Relaxed structures: amorphous As27Sb18Te45.1Se9.9

A learned potential made each cell by melting and quenching, and set its density. DFT then relaxed only the atoms.

A cell of the glass (As22Sb14Se8Te36), relaxed in r2SCAN-D3:
80
Lattice="13.7326 0 0 0 13.7326 0 0 0 13.7326" pbc="T T T"
Te 13.14 9.831 0.317
As 2.987 9.912 0.445
Sb 10.58 8.235 0.785
As 3.052 1.66 0.983
As 2.876 4.116 1.169
Sb 10.588 4.174 1.282
Se 8.693 6.002 1.376
Te 5.431 4.649 1.561
Te 2.841 7.463 1.555
Te 7.144 1.812 1.732
Sb 6.029 12.219 1.849
Se 13.132 2.11 2.038
Sb 12.26 11.955 2.009
Te 1.345 12.521 2.161
Te 12.728 6.363 2.57
Te 8.6 11.545 2.627
As 9.169 0.593 2.889
As 1.525 1.322 2.896
Te 6.456 8.222 3.495
As 0.256 8.531 3.61
As 9.961 3.272 3.679
Se 4.483 11.085 3.745
As 8.194 6.247 3.915
Te 5.346 2.131 3.952
Se 12.365 10.216 4.171
As 12.257 2.603 4.255
As 10.005 7.947 4.253
As 11.872 0.174 4.72
As 11.569 6.154 4.975
Te 1.215 5.185 5.189
Sb 4.766 5.892 5.182
Sb 8.039 1.159 5.284
As 4.703 12.916 5.375
As 13.593 7.374 5.818
Sb 1.325 11.207 5.946
Se 6.982 12.531 6.001
Te 0.392 0.125 6.207
Te 3.458 8.136 6.324
Sb 6.705 9.202 6.307
Te 9.549 9.389 6.4
Se 10.313 0.275 6.5
Te 7.127 6.387 6.794
Te 4.05 3.565 6.933
As 9.68 3.525 7.355
As 12.105 2.996 7.615
Te 3.498 11.94 7.625
As 1.776 4.672 7.673
Te 13.631 9.966 8.099
As 2.355 6.976 8.428
Te 9.942 5.869 8.55
As 12.464 12.992 8.561
Te 12.677 5.278 8.84
Te 8.22 2.111 8.988
Te 9.768 11.625 9.243
Sb 6.027 4.657 9.29
Sb 6.984 12.59 9.42
Te 6.18 9.835 9.574
Te 3.945 1.144 9.718
Te 12.407 1.565 9.787
Se 4.137 6.504 9.878
As 0.284 11.784 9.965
Sb 8.843 8.934 10.236
Te 12.15 8.167 10.474
Te 7.608 6.082 11.347
Sb 9.695 0.62 11.476
Te 5.162 2.957 11.467
Te 1.073 3.401 11.501
Sb 11.821 11.074 11.682
Te 3.356 13.107 11.713
Te 2.585 8.814 11.826
Te 7.141 13.291 12.167
As 3.023 4.816 12.528
Te 11.363 6.445 12.482
Sb 1.228 0.939 12.901
Te 8.952 9.987 12.888
Se 11.668 13.376 13.042
Te 8.887 2.776 13.11
As 1.475 6.836 13.149
Te 5.607 6.638 13.248
Te 5.544 10.126 13.706

A cell of the glass (As21Sb15Se8Te36), relaxed in r2SCAN-D3:
80
Lattice="13.7431 0 0 0 13.7431 0 0 0 13.7431" pbc="T T T"
Te 3.603 5.401 0.101
Te 10.884 9.597 0.198
Te 4.402 12.54 0.474
As 2.418 1.536 0.822
Te 7.048 4.832 0.856
As 4.482 8.878 1.113
As 9.737 4.72 1.222
Te 13.71 4.613 1.413
Te 12.147 13.111 1.375
As 6.535 11.856 1.739
As 3.347 3.522 1.935
Sb 5.903 2.492 2.021
As 4.312 6.699 2.284
Sb 9.566 7.169 2.457
As 6.135 9.615 2.794
Te 2.035 10.22 2.752
Te 10.039 2.797 2.889
Sb 9.701 13.291 2.916
Sb 12.511 10.229 2.975
Te 1.351 0.952 3.181
Te 12.267 7.332 3.272
As 5.001 13.048 3.396
Te 9.633 10.456 3.539
Te 2.144 7.298 3.702
Sb 13.621 3.306 3.902
As 4.714 10.774 4.469
As 6.912 0.282 4.651
Te 8.126 6.587 4.754
Te 6.12 2.789 4.878
Te 0.752 10.891 5.148
Te 1.912 4.767 5.259
Te 10.451 0.403 5.586
As 9.428 4.549 5.822
Sb 11.94 5.581 6.014
Se 6.695 10.74 5.957
Sb 3.007 1.685 6.153
As 11.092 11.75 6.425
Te 0.2 1.122 6.634
Te 5.175 5.926 7.006
Se 3.672 12.998 6.984
Te 11.466 8.181 7.059
Te 3.923 9.333 7.094
Sb 6.304 13.023 7.095
Te 1.157 8.559 7.396
Te 13.283 12.465 7.9
As 8.819 5.276 8.08
Sb 8.682 8.445 8.173
As 6.617 4.162 8.346
Se 12.483 4.43 8.335
Te 9.356 11.409 8.37
Te 3.165 3.151 8.709
Te 5.219 7.831 9.006
Sb 10.265 3.182 9.068
Te 1.317 6.655 9.517
Se 7.595 1.416 9.738
Sb 0.63 2.319 9.786
Sb 11.894 7.303 9.935
Te 12.535 10.138 10.139
Sb 4.344 0.816 10.253
Se 6.173 5.168 10.469
Se 9.394 8.072 10.607
As 1.401 10.337 10.709
Te 11.37 0.325 10.775
As 8.742 13.461 10.992
Te 1.703 0.017 11.059
As 2.249 8.142 11.454
Te 4.829 11.595 11.537
Te 10.27 4.23 11.681
Se 1.146 4.024 11.826
Sb 7.209 3.146 11.932
Te 7.267 10.453 12.133
Se 4.714 2.213 12.37
As 12.36 11.398 12.747
Te 12.235 7.327 13.027
Te 6.351 8.032 13.118
As 0.984 10.63 13.187
Sb 11.05 1.751 13.282
Te 8.428 0.612 13.495
As 0.357 2.571 13.554
As 0.949 8.16 13.58

A cell of the glass (As22Sb14Se8Te36), relaxed in r2SCAN-D3:
80
Lattice="13.7326 0 0 0 13.7326 0 0 0 13.7326" pbc="T T T"
Te 2.254 0.057 0.275
As 0.764 7.006 0.333
Te 12.385 0.43 0.697
As 11.513 2.898 0.738
Sb 4.637 12.298 0.674
Te 11.987 9.793 0.842
Se 5.14 2.339 0.904
Te 1.565 4.554 0.883
Te 3.551 9.649 1.077
Te 7.494 9.995 1.338
Se 5.876 6.042 1.504
Se 10.674 6.037 1.557
Sb 7.409 3.247 1.806
Se 8.455 0.843 1.933
As 13.329 3.393 2.406
As 0.27 7.636 2.642
As 1.72 0.555 2.827
Sb 9.9 9.194 2.776
As 12.528 5.69 3.036
Sb 1.803 10.319 3.231
Sb 5.776 8.73 3.285
Te 2.385 6.366 3.645
Sb 3.276 2.656 3.656
Te 3.405 12.572 3.868
Te 9.576 11.716 3.999
Te 10.988 2.657 4.276
As 7.103 3.205 4.568
Te 12.276 11.776 4.649
Te 7.94 7.372 4.731
Se 6.138 10.959 4.741
Te 5.49 1.182 4.791
Te 2.934 8.654 5.263
Sb 11.287 5.942 5.42
Te 5.364 5.005 5.508
Te 11.813 8.856 5.477
Te 12.51 0.835 5.608
Se 1.922 2.763 5.875
Sb 7.734 9.798 6.428
Te 9.004 0.403 6.911
Te 13.71 5.702 6.933
As 3.984 3.242 7.092
Te 0.873 11.859 7.128
Sb 0.377 8.955 7.362
Te 3.629 11.876 7.481
Te 9.151 3.974 7.664
As 11.322 13.341 7.897
As 11.644 3.165 8.021
Te 5.731 8.67 8.137
As 10.256 6.348 8.348
As 7.124 6.445 8.277
As 3.632 5.439 8.377
Te 7.347 12.552 8.475
Te 6.564 2.636 9.182
As 12.329 5.274 9.162
Te 0.656 1.423 9.321
Te 12.111 9.046 9.442
Te 9.723 11.156 9.456
As 11.772 1.332 9.681
As 5.672 5.1 9.74
Se 2.365 9.21 9.873
As 8.727 7.075 10.143
Sb 2.615 11.826 10.318
Te 2.074 5.51 10.544
Te 4.365 1.928 10.907
As 0.39 8.933 11.255
Sb 1.332 2.931 11.638
Te 5.113 11.745 11.636
Te 8.717 5.063 11.783
Se 9.388 1.282 11.899
Te 5.592 7.946 11.876
Te 8.647 10.369 11.932
Te 12.343 3.911 12.172
As 11.139 13.391 12.179
Te 0.574 11.171 12.499
As 5.534 3.583 12.582
Sb 4.092 5.857 13.12
Sb 11.934 7.172 13.265
As 7.859 0.131 13.448
Sb 7.647 7.11 13.624
As 9.606 12.077 13.677

A cell of the glass (As22Sb14Se8Te36), relaxed in r2SCAN-D3:
80
Lattice="13.7326 0 0 0 13.7326 0 0 0 13.7326" pbc="T T T"
As 11.534 13.336 0.043
Te 4.142 6.587 0.162
Te 3.095 2.557 0.43
Te 10.508 6.442 0.667
Se 0.094 13.691 0.779
Sb 6.2 9.718 1.128
Sb 10.272 3.583 1.22
Te 6.114 12.616 1.246
As 3.43 12.733 1.19
As 2.96 10.257 1.323
Sb 0.438 2.553 1.42
As 7.417 6.536 1.671
Te 0.832 6.277 1.761
Te 12.622 9.878 1.844
Te 10.008 0.34 2.008
Se 8.708 9.837 2.139
As 6.283 2.822 2.311
As 5.071 6.632 2.634
As 8.108 4.403 2.688
Sb 12.056 6.828 2.994
As 8.649 7.813 3.447
Te 1.181 10.151 3.365
Sb 10.849 11.447 3.737
Te 3.294 13.478 3.733
As 5.082 4.393 3.827
As 5.832 12.782 4.118
Te 7.22 1.339 4.268
Sb 2.033 6.646 4.325
Te 4.624 9.733 4.312
Te 12.261 4.221 4.43
Te 13.128 13.25 4.443
Te 2.684 3.872 4.627
As 11.22 1.198 5.297
Te 7.009 8.518 5.382
Te 8.961 4.289 5.524
Se 11.362 9.609 5.65
Te 9.412 13.09 5.944
As 6.33 4.876 5.964
Te 13.544 6.222 6.034
As 13.728 11.958 6.633
Se 2.31 0.975 6.671
Sb 3.673 10.57 6.923
Te 5.831 12.629 7.173
Te 9.238 7.306 7.282
Se 1.238 8.658 7.307
As 5.477 2.99 7.378
Sb 11.25 11.412 7.5
Te 12.194 1.744 7.696
As 0.483 0.129 8.098
As 9.434 3.74 8.106
Te 4.99 8.368 8.193
Te 7.572 2.01 8.61
Te 2.222 4.571 8.588
Sb 3.908 0.596 8.676
As 4.79 4.737 9.041
Te 8.83 9.472 8.975
As 8.199 5.619 9.051
As 11.812 6.839 9.354
As 11.44 9.316 9.65
Se 2.902 12.055 9.577
Sb 1.107 9.094 9.811
Te 1.568 2.467 10.255
Sb 6.252 11.923 10.376
Te 9.184 12.572 10.417
Te 3.849 8.68 10.681
Se 13.038 12.778 10.763
Te 10.021 5.837 10.948
Te 0.031 6.762 11.1
As 4.962 3.474 11.193
Sb 11.197 1.423 11.767
Sb 1.587 12.946 11.841
Se 5.516 13.716 11.847
As 2.701 4.058 12.04
Te 7.189 9.361 12.226
Te 11.44 9.324 12.259
Te 6.26 5.372 12.537
Te 8.766 2.7 12.783
Sb 9.393 11.134 12.825
Te 12.842 3.523 12.879
Te 1.443 10.231 12.967

A cell of the glass (As21Sb15Se8Te36), relaxed in r2SCAN-D3:
80
Lattice="13.7431 0 0 0 13.7431 0 0 0 13.7431" pbc="T T T"
Te 9.712 12.322 0.044
Sb 12.225 10.021 0.078
Te 0.187 7.711 0.368
As 6.47 7.348 0.576
Sb 11.944 4.45 0.744
As 1.411 13.489 0.721
Te 1.591 3.575 0.763
As 4.127 8.1 0.962
Se 4.881 1.353 1.339
Se 11.548 2.005 1.641
Te 6.609 4.977 1.887
Te 10.299 8.685 2.083
Te 4.555 10.45 2.106
As 8.085 12.415 2.117
Te 7.673 9.788 2.467
Te 7.933 2.173 2.857
Sb 3.192 2.71 2.881
Se 10.535 5.146 2.933
Te 0.15 11.079 3.033
Te 3.469 6.828 3.252
As 10.401 2.801 3.579
Te 10.2 12.889 3.633
As 2.282 0.318 3.884
Te 5.707 12.994 4.131
As 13.657 0.875 4.346
Sb 11.673 9.905 4.262
Sb 6.183 7.052 4.454
Se 13.098 7.615 4.535
Sb 3.008 9.248 4.768
Te 0.317 3.516 4.891
Sb 7.15 1.315 5.465
Sb 11.58 5.829 5.668
As 3.512 1.012 5.91
Te 9.068 7.44 6.037
Se 5.366 9.056 5.978
As 9.307 13.447 6.037
Te 5.494 4.9 6.248
Te 7.904 11.244 6.346
As 4.163 12.463 6.499
Se 13.347 0.058 6.613
Sb 0.872 11.477 6.558
Te 1.904 7.481 6.851
Te 9.599 3.162 6.981
As 1.69 3.771 7.179
Sb 7.972 5.45 7.726
Te 12.565 9.836 7.683
As 2.13 1.375 7.959
Te 5.948 13.489 8.12
As 13.206 3.631 8.246
Sb 4.311 7.148 8.228
Te 12.54 6.155 8.401
As 8.797 10.3 8.684
Te 2.489 11.903 8.787
As 8.781 1.62 8.993
Te 11.012 11.625 9.08
Te 4.484 1.979 9.183
Se 3.208 5.134 9.718
As 1.01 8.91 10.128
Te 7.682 7.714 10.228
Te 10.956 1 10.256
Sb 7.75 3.587 10.499
Te 7.675 11.772 10.503
Te 0.228 3.535 10.836
As 0.606 0.805 10.862
As 10.07 4.991 10.896
Te 3.592 8.706 10.899
Te 0.201 11.025 11.462
As 0.254 6.972 11.566
As 11.467 3.139 11.764
As 2.727 6.364 11.776
Te 10.778 8.723 11.768
Te 6.032 6.234 11.932
Te 4.266 12.535 11.955
Te 2.786 1.128 12.576
Se 7.41 2.072 12.568
Sb 8.412 9.963 12.575
Te 12.978 0.158 13.037
Te 9.473 5.319 13.42
Sb 2.347 11.112 13.441
Sb 5.385 3.416 13.539

A cell of the glass (As22Sb14Se8Te36), relaxed in r2SCAN-D3:
80
Lattice="13.7326 0 0 0 13.7326 0 0 0 13.7326" pbc="T T T"
Te 11.859 4.195 0.138
Te 7.452 7.63 0.599
Te 8.766 1.527 0.749
As 11.814 7.834 0.733
Sb 5.415 9.604 0.694
Te 4.576 2.307 0.797
Sb 3.933 13.11 0.76
As 10.39 9.874 1.027
Sb 11.895 13.41 1.25
Te 0.697 0.961 1.334
As 1.727 9.117 1.591
As 6.901 13.529 1.562
Se 3.803 7.92 1.805
Te 12.58 10.847 2.153
Te 2.011 4.582 2.821
Sb 8.888 12.286 2.935
Te 9.804 5.687 3.074
Te 5.062 4.969 3.309
Te 1.972 11.078 3.352
As 6.285 1.325 3.485
Te 7.662 3.896 3.45
Sb 12.799 4.906 3.633
Se 7.719 10.103 3.739
As 0.641 0.788 3.971
As 9.878 9.115 4.195
Te 3.752 0.569 4.286
Te 11.711 1.397 4.285
Te 13.225 7.612 4.384
As 2.144 2.697 4.621
Te 8.086 0.217 5.116
Te 4.725 10.927 5.169
Te 8.888 6.998 5.418
As 2.373 9.943 5.786
Te 4.903 6.178 5.998
Te 10.443 10.992 5.997
Te 12.348 4.315 6.361
As 0.914 11.858 6.391
Sb 2.264 5.289 6.525
Sb 11.904 0.225 6.905
As 12.796 10.184 6.884
As 8.865 3.66 6.984
Sb 12.4 7.121 7.034
Te 6.57 2.468 7.081
As 6.392 11.074 7.165
Se 0.587 1.058 7.391
As 7.032 8.71 7.475
Te 4.204 13.729 8.326
Te 1.131 7.075 8.432
Te 10.165 1.808 8.54
Se 2.914 3.586 8.454
Te 5.055 7.599 8.743
Te 8.451 5.369 8.937
Se 2.861 10.122 8.895
As 1.437 12.094 8.853
Sb 0.44 3.043 9.021
As 4.964 11.351 9.198
Te 8.783 9.228 9.349
Te 12.622 11.107 9.318
As 6.133 4.081 9.358
Te 8.246 11.907 9.773
As 6.928 2.179 10.761
Sb 4.32 1.346 10.894
Te 11.29 7.104 10.968
Te 0.973 1.318 11.305
Te 10.976 2.981 11.265
Sb 6.689 7.37 11.55
Sb 13.729 4.986 11.706
Te 4.735 5.283 11.71
Sb 9.62 0.527 11.917
Se 4.87 9.171 11.921
Se 4.773 12.81 12.042
As 12.91 8.652 12.373
As 10.549 10.702 12.425
As 11.884 12.785 12.379
Se 1.859 3.394 12.537
Te 1.405 7.18 12.617
Te 8.034 11.51 12.559
Sb 6.652 3.589 13.047
As 10.252 6.296 13.276
Te 2.252 10.815 13.375
